Relaxed structures from a DFT study of CCHCHC(C)CHC adsorbed on Ir(111)

They can include metastable forms and reference structures, such as a clean host or a free molecule. Learned potentials proposed many of the starting structures, and made any amorphous part.

A slab (C7H3Ir96), relaxed in rev-vdW-DF2 with the first 64 atoms held:
106
Lattice="10.9144 0 0 -5.4572 9.4522 0 0 0 27.5" pbc="T T F"
Ir 1.364 0.788 6
Ir 4.093 0.788 6
Ir 6.822 0.788 6
Ir 9.55 0.788 6
Ir 0 3.151 6
Ir 2.729 3.151 6
Ir 5.457 3.151 6
Ir 8.186 3.151 6
Ir -1.364 5.514 6
Ir 1.364 5.514 6
Ir 4.093 5.514 6
Ir 6.822 5.514 6
Ir -2.729 7.877 6
Ir 0 7.877 6
Ir 2.729 7.877 6
Ir 5.457 7.877 6
Ir 0 0 8.228
Ir 2.729 0 8.228
Ir 5.457 0 8.228
Ir 8.186 0 8.228
Ir -1.364 2.363 8.228
Ir 1.364 2.363 8.228
Ir 4.093 2.363 8.228
Ir 6.822 2.363 8.228
Ir -2.729 4.726 8.228
Ir 0 4.726 8.228
Ir 2.729 4.726 8.228
Ir 5.457 4.726 8.228
Ir -4.093 7.089 8.228
Ir -1.364 7.089 8.228
Ir 1.364 7.089 8.228
Ir 4.093 7.089 8.228
Ir 0 1.575 10.456
Ir 2.729 1.575 10.456
Ir 5.457 1.575 10.456
Ir 8.186 1.575 10.456
Ir -1.364 3.938 10.456
Ir 1.364 3.938 10.456
Ir 4.093 3.938 10.456
Ir 6.822 3.938 10.456
Ir -2.729 6.301 10.456
Ir 0 6.301 10.456
Ir 2.729 6.301 10.456
Ir 5.457 6.301 10.456
Ir -4.093 8.665 10.456
Ir -1.364 8.665 10.456
Ir 1.364 8.665 10.456
Ir 4.093 8.665 10.456
Ir 1.364 0.788 12.684
Ir 4.093 0.788 12.684
Ir 6.822 0.788 12.684
Ir 9.55 0.788 12.684
Ir 0 3.151 12.684
Ir 2.729 3.151 12.684
Ir 5.457 3.151 12.684
Ir 8.186 3.151 12.684
Ir -1.364 5.514 12.684
Ir 1.364 5.514 12.684
Ir 4.093 5.514 12.684
Ir 6.822 5.514 12.684
Ir -2.729 7.877 12.684
Ir 0 7.877 12.684
Ir 2.729 7.877 12.684
Ir 5.457 7.877 12.684
Ir 5.466 0.004 14.891
Ir 8.194 0.007 14.898
Ir 1.357 2.35 14.895
Ir 4.094 2.364 14.899
Ir 6.82 2.373 14.898
Ir 9.537 2.377 14.918
Ir -2.726 4.723 14.877
Ir -0.012 4.712 14.897
Ir 2.725 4.718 14.893
Ir 5.465 4.718 14.919
Ir -4.086 7.081 14.877
Ir -1.354 7.085 14.881
Ir 1.368 7.086 14.89
Ir 4.117 7.076 14.924
Ir -2.734 9.433 14.905
Ir 5.461 9.44 14.911
Ir 2.722 1.549 17.084
Ir 0.011 1.568 17.098
Ir 1.354 3.923 17.088
Ir 4.019 3.923 17.072
Ir 0.054 6.304 17.068
Ir 2.727 6.282 17.084
Ir -2.632 6.355 17.125
Ir 1.376 8.611 17.074
Ir -1.316 8.678 17.067
Ir 4.068 8.667 17.087
Ir 5.401 1.526 17.162
Ir 8.24 1.504 17.169
Ir -1.312 3.926 17.227
Ir 6.777 3.914 17.205
Ir 5.396 6.261 17.171
Ir -4.102 8.698 17.221
C 6.813 2.216 18.395
C -2.672 4.823 18.403
C -4.03 7.077 18.388
C 7.059 4.795 19.265
C 6.324 6.093 19.268
C 6.826 2.44 19.826
H 5.608 6.32 20.063
C 6.861 3.724 20.257
H 6.797 1.583 20.505
H 6.795 3.985 21.317

A slab (C7H3Ir96), relaxed in rev-vdW-DF2 with the first 64 atoms held:
106
Lattice="10.9144 0 0 -5.4572 9.4522 0 0 0 27.5" pbc="T T F"
Ir 1.364 0.788 6
Ir 4.093 0.788 6
Ir 6.822 0.788 6
Ir 9.55 0.788 6
Ir 0 3.151 6
Ir 2.729 3.151 6
Ir 5.457 3.151 6
Ir 8.186 3.151 6
Ir -1.364 5.514 6
Ir 1.364 5.514 6
Ir 4.093 5.514 6
Ir 6.822 5.514 6
Ir -2.729 7.877 6
Ir 0 7.877 6
Ir 2.729 7.877 6
Ir 5.457 7.877 6
Ir 0 0 8.228
Ir 2.729 0 8.228
Ir 5.457 0 8.228
Ir 8.186 0 8.228
Ir -1.364 2.363 8.228
Ir 1.364 2.363 8.228
Ir 4.093 2.363 8.228
Ir 6.822 2.363 8.228
Ir -2.729 4.726 8.228
Ir 0 4.726 8.228
Ir 2.729 4.726 8.228
Ir 5.457 4.726 8.228
Ir -4.093 7.089 8.228
Ir -1.364 7.089 8.228
Ir 1.364 7.089 8.228
Ir 4.093 7.089 8.228
Ir 0 1.575 10.456
Ir 2.729 1.575 10.456
Ir 5.457 1.575 10.456
Ir 8.186 1.575 10.456
Ir -1.364 3.938 10.456
Ir 1.364 3.938 10.456
Ir 4.093 3.938 10.456
Ir 6.822 3.938 10.456
Ir -2.729 6.301 10.456
Ir 0 6.301 10.456
Ir 2.729 6.301 10.456
Ir 5.457 6.301 10.456
Ir -4.093 8.665 10.456
Ir -1.364 8.665 10.456
Ir 1.364 8.665 10.456
Ir 4.093 8.665 10.456
Ir 1.364 0.788 12.684
Ir 4.093 0.788 12.684
Ir 6.822 0.788 12.684
Ir 9.55 0.788 12.684
Ir 0 3.151 12.684
Ir 2.729 3.151 12.684
Ir 5.457 3.151 12.684
Ir 8.186 3.151 12.684
Ir -1.364 5.514 12.684
Ir 1.364 5.514 12.684
Ir 4.093 5.514 12.684
Ir 6.822 5.514 12.684
Ir -2.729 7.877 12.684
Ir 0 7.877 12.684
Ir 2.729 7.877 12.684
Ir 5.457 7.877 12.684
Ir 0.003 0.006 14.901
Ir 2.728 0.002 14.89
Ir -1.36 2.363 14.881
Ir 1.361 2.362 14.892
Ir 4.103 2.374 14.918
Ir 6.834 2.37 14.92
Ir -0.009 4.71 14.91
Ir 2.734 4.725 14.896
Ir 5.458 4.724 14.882
Ir 8.18 4.714 14.889
Ir -1.372 7.073 14.896
Ir 1.361 7.078 14.893
Ir 4.102 7.082 14.891
Ir 6.823 7.07 14.925
Ir -0.004 9.449 14.886
Ir 2.748 9.448 14.889
Ir 5.452 1.498 17.072
Ir 8.174 1.497 17.138
Ir 2.731 1.573 17.091
Ir 1.403 3.943 17.081
Ir 0.04 6.319 17.067
Ir 2.692 6.326 17.074
Ir 4.105 8.629 17.075
Ir -4.083 8.684 17.089
Ir -1.36 8.656 17.076
Ir 1.369 8.666 17.074
Ir 0.051 1.548 17.208
Ir 6.787 3.832 17.201
Ir 4.032 3.928 17.189
Ir -1.299 3.954 17.206
Ir -2.714 6.379 17.169
Ir 5.447 6.373 17.167
C 9.569 2.326 18.429
C -2.655 4.839 18.389
C 5.351 4.852 18.416
C 6.117 4.196 19.438
C 7.553 4.176 19.467
C 9.193 2.355 19.818
H 5.598 3.481 20.087
C 8.224 3.193 20.299
H 9.626 1.598 20.481
H 7.825 3.033 21.304

A slab (C7H3Ir96), relaxed in rev-vdW-DF2 with the first 64 atoms held:
106
Lattice="10.9144 0 0 -5.4572 9.4522 0 0 0 27.5" pbc="T T F"
Ir 1.364 0.788 6
Ir 4.093 0.788 6
Ir 6.822 0.788 6
Ir 9.55 0.788 6
Ir 0 3.151 6
Ir 2.729 3.151 6
Ir 5.457 3.151 6
Ir 8.186 3.151 6
Ir -1.364 5.514 6
Ir 1.364 5.514 6
Ir 4.093 5.514 6
Ir 6.822 5.514 6
Ir -2.729 7.877 6
Ir 0 7.877 6
Ir 2.729 7.877 6
Ir 5.457 7.877 6
Ir 0 0 8.228
Ir 2.729 0 8.228
Ir 5.457 0 8.228
Ir 8.186 0 8.228
Ir -1.364 2.363 8.228
Ir 1.364 2.363 8.228
Ir 4.093 2.363 8.228
Ir 6.822 2.363 8.228
Ir -2.729 4.726 8.228
Ir 0 4.726 8.228
Ir 2.729 4.726 8.228
Ir 5.457 4.726 8.228
Ir -4.093 7.089 8.228
Ir -1.364 7.089 8.228
Ir 1.364 7.089 8.228
Ir 4.093 7.089 8.228
Ir 0 1.575 10.456
Ir 2.729 1.575 10.456
Ir 5.457 1.575 10.456
Ir 8.186 1.575 10.456
Ir -1.364 3.938 10.456
Ir 1.364 3.938 10.456
Ir 4.093 3.938 10.456
Ir 6.822 3.938 10.456
Ir -2.729 6.301 10.456
Ir 0 6.301 10.456
Ir 2.729 6.301 10.456
Ir 5.457 6.301 10.456
Ir -4.093 8.665 10.456
Ir -1.364 8.665 10.456
Ir 1.364 8.665 10.456
Ir 4.093 8.665 10.456
Ir 1.364 0.788 12.684
Ir 4.093 0.788 12.684
Ir 6.822 0.788 12.684
Ir 9.55 0.788 12.684
Ir 0 3.151 12.684
Ir 2.729 3.151 12.684
Ir 5.457 3.151 12.684
Ir 8.186 3.151 12.684
Ir -1.364 5.514 12.684
Ir 1.364 5.514 12.684
Ir 4.093 5.514 12.684
Ir 6.822 5.514 12.684
Ir -2.729 7.877 12.684
Ir 0 7.877 12.684
Ir 2.729 7.877 12.684
Ir 5.457 7.877 12.684
Ir -0.006 0.018 14.908
Ir -1.359 2.361 14.909
Ir 1.36 2.356 14.884
Ir 4.097 2.367 14.898
Ir 6.838 2.37 14.898
Ir -2.714 4.713 14.928
Ir 0.018 4.718 14.882
Ir 2.739 4.737 14.884
Ir 5.453 4.739 14.878
Ir -1.352 7.067 14.917
Ir 1.366 7.076 14.916
Ir 4.079 7.092 14.906
Ir 6.816 7.09 14.903
Ir -2.734 9.446 14.891
Ir 0.008 9.445 14.895
Ir 2.735 9.447 14.888
Ir 2.777 1.536 17.072
Ir 5.426 1.552 17.077
Ir 4.16 3.921 17.07
Ir 5.44 6.305 17.075
Ir -2.769 6.37 17.076
Ir -4.112 8.685 17.081
Ir -1.362 8.659 17.079
Ir 1.372 8.713 17.078
Ir 4.083 8.687 17.074
Ir 8.155 1.546 17.193
Ir 0.045 1.559 17.237
Ir 1.498 3.882 17.161
Ir 6.789 3.97 17.192
Ir -0.076 6.335 17.199
Ir 2.759 6.321 17.224
Ir -1.428 3.998 17.251
C 0.131 3.162 18.429
C 1.415 5.465 18.417
C 8.058 3.095 18.47
C -0.487 4.174 19.279
C 0.268 5.466 19.272
C 8.283 3.207 19.894
H 0.101 6.201 20.066
C -1.49 3.814 20.297
H 7.54 2.809 20.59
H -1.268 4 21.351
